Crystal record: YCu3Si2 (Cmmm)

This crystal was modelled from YCu3Al2 (Cmmm; itself a constructed crystal) by replacing Al by Si.

r2SCAN: meta-GGA DFT (our DFT code), gave the structure
PBEsol: plane-wave DFT (our DFT code), relaxed for itself

Computing times, on virtual CPUs of a shared AMD EPYC server
Method | k-points | One run
r2SCAN (our DFT code) | 8×8×9 | 64 s on 1 CPU
PBEsol (our DFT code) | 8×8×9 | 41 s on 1 CPU
SCAN (VASP) | 8×8×9 | not given
HSE06 (our DFT code) | 7×7×7 | 47 s on 4 CPUs
One run is the wall time to compute the 6-atom cell from scratch, at fixed geometry with those k-points, plus any analysis of its bands, orbitals and charges, which differs between methods.

The plasma energy is the unscreened one, from the bands' slopes on the Fermi surface, which was sampled on a fine grid of its own, and not on the k-mesh. It is not the plasmon's energy, which is shifted by transitions between bands. Among metals that have been measured, Drude fits to optical data mostly come within 10% of such values for simple and noble metals. They are up to about 40% lower for transition metals and their compounds, and lower still for strongly correlated ones. The mean over directions is a root mean square. The resistivity is only the part that phonons cause in a perfect, ordered crystal, by the Boltzmann equation with harmonic phonons and no thermal expansion. In tests, half of 74 compounds measured 1.1 to 2 times r2SCAN's value, or 1.2 to 2.1 times PBEsol's, in part from their defects. A quarter measured more, carbides often several times as much, and a few about a third less than was computed. The mean over directions is the inverse of the mean conductivity, and is near a polycrystal's value.

The crystal is orthorhombic (Cmmm). Its primitive cell in JSON:
{"lattice_angstrom": [[2.5472, -4.3403, 0.0], [2.5472, 4.3403, 0.0], [0.0, 0.0, 3.9508]], "species": ["Si", "Si", "Cu", "Cu", "Cu", "Y"], "fractional": [[0.0, 0.5, 0.5], [0.5, 0.0, 0.5], [0.5, 0.5, 0.5], [0.6693, 0.3307, 0.0], [0.3307, 0.6693, 0.0], [0.0, 0.0, 0.0]]}

Property | Method and value
Formation energy (eV/atom) | r2SCAN gives −0.406, PBEsol gives −0.445
Volume per atom (Å³) | r2SCAN gives 14.56, PBEsol gives 14.35
Resistivity from phonons at 300 K (mean over directions), in μΩ cm | r2SCAN gives 13.4, PBEsol gives 13.6
Drude plasma energy (mean over directions), in eV | r2SCAN gives 5.11, PBEsol gives 5.06

It has no band gap in r2SCAN. It has none in HSE06 either.

At 0 K, r2SCAN finds no imaginary vibration in a supercell of 72 atoms.